Relaxed structures: R-3m Sb(0001) on Im-3m Cr(110)

4 cells of Sb(0001) on 5 of Cr(110), with [1-210] along [1-10]; the film is strained by −1.6% and −3.6% in the plane and +3.5% along its normal. The learned potential PET-MAD placed the film on the substrate, for up to three pairs of terminations. DFT then relaxed up to 6 Å on each side of the interface, with the rest of the substrate held and the rest of the film rigid, and the same atoms of each slab alone.

The interface (Cr60Sb32), relaxed in r2SCAN+rVV10:
92
Lattice="0 4.173 0 -14.7539 0 0 0 0 40.32" pbc="T T F"
Cr -13.278 0 7.146
Cr -10.328 0 7.146
Cr -7.377 0 7.146
Cr -4.426 0 7.146
Cr -1.475 0 7.146
Cr -11.803 2.087 7.146
Cr -8.852 2.087 7.146
Cr -5.902 2.087 7.146
Cr -2.951 2.087 7.146
Cr 0 2.087 7.146
Cr -11.803 0 9.232
Cr -8.852 0 9.232
Cr -5.902 0 9.232
Cr -2.951 0 9.232
Cr 0 0 9.232
Cr -13.278 2.087 9.232
Cr -10.328 2.087 9.232
Cr -7.377 2.087 9.232
Cr -4.426 2.087 9.232
Cr -1.475 2.087 9.232
Cr -13.278 0 11.319
Cr -10.328 0 11.319
Cr -7.377 0 11.319
Cr -4.426 0 11.319
Cr -1.475 0 11.319
Cr -11.803 2.087 11.319
Cr -8.852 2.087 11.319
Cr -5.902 2.087 11.319
Cr -2.951 2.087 11.319
Cr 0 2.087 11.319
Cr -5.901 0.002 13.402
Cr -2.95 0.002 13.403
Cr -0.001 0.002 13.403
Cr -13.278 2.084 13.402
Cr -10.327 2.084 13.403
Cr -7.378 2.084 13.403
Cr -4.426 2.09 13.404
Cr -1.476 2.09 13.406
Cr -11.803 4.169 13.404
Cr -8.852 4.169 13.406
Cr -4.426 0.007 15.489
Cr -1.475 0.008 15.495
Cr -11.803 2.079 15.488
Cr -8.852 2.078 15.495
Cr -5.9 2.09 15.486
Cr -2.95 2.094 15.495
Cr -0.002 2.091 15.489
Cr -13.277 4.168 15.485
Cr -10.327 4.165 15.495
Cr -7.378 4.168 15.489
Cr -13.28 2.097 17.545
Cr -5.904 4.162 17.546
Cr -2.952 0.037 17.55
Cr -10.329 2.046 17.556
Cr -7.372 2.096 17.555
Cr -4.427 2.089 17.589
Cr -1.478 2.092 17.603
Cr -14.749 4.163 17.556
Cr -11.805 4.17 17.585
Cr -8.854 4.166 17.601
Sb -2.958 2.989 19.938
Sb -10.334 3.305 19.932
Sb -6.637 1.032 19.971
Sb -14.018 1.072 19.972
Sb -4.199 0.976 21.618
Sb -11.575 1.141 21.616
Sb -0.526 3.121 21.616
Sb -7.903 3.158 21.614
Sb -9.135 1.037 23.816
Sb -1.757 1.071 23.817
Sb -5.45 3.127 23.809
Sb -12.825 3.156 23.809
Sb -14.08 1.054 25.415
Sb -6.703 1.054 25.415
Sb -10.391 3.141 25.415
Sb -3.015 3.141 25.415
Sb -11.609 1.054 27.754
Sb -4.232 1.054 27.754
Sb -7.92 3.14 27.754
Sb -0.543 3.14 27.754
Sb -9.162 1.058 29.301
Sb -1.785 1.058 29.301
Sb -12.85 3.144 29.301
Sb -5.473 3.144 29.301
Sb -14.106 1.056 31.702
Sb -6.73 1.056 31.702
Sb -10.418 3.143 31.702
Sb -3.041 3.143 31.702
Sb -11.661 1.057 33.258
Sb -4.284 1.057 33.258
Sb -7.972 3.143 33.258
Sb -0.595 3.143 33.258

The strained slab of R-3m Sb(0001) alone (Sb32), relaxed in r2SCAN+rVV10:
32
Lattice="0 4.173 0 -14.7539 0 0 0 0 26.88" pbc="T T F"
Sb -14.018 1.056 6.767
Sb -6.641 1.056 6.767
Sb -10.329 3.143 6.767
Sb -2.952 3.143 6.767
Sb -11.573 1.058 8.323
Sb -4.196 1.058 8.323
Sb -7.885 3.145 8.323
Sb -0.508 3.145 8.323
Sb -9.143 1.054 10.725
Sb -1.766 1.054 10.725
Sb -12.832 3.141 10.725
Sb -5.455 3.141 10.725
Sb -14.078 1.057 12.269
Sb -6.701 1.057 12.269
Sb -10.39 3.143 12.269
Sb -3.013 3.143 12.269
Sb -11.607 1.056 14.608
Sb -4.23 1.056 14.608
Sb -7.919 3.143 14.608
Sb -0.542 3.143 14.608
Sb -9.16 1.06 16.155
Sb -1.783 1.06 16.155
Sb -12.848 3.147 16.155
Sb -5.472 3.147 16.155
Sb -14.105 1.059 18.556
Sb -6.728 1.059 18.556
Sb -10.416 3.145 18.556
Sb -3.039 3.145 18.556
Sb -11.659 1.059 20.113
Sb -4.282 1.059 20.113
Sb -7.971 3.146 20.113
Sb -0.594 3.146 20.113
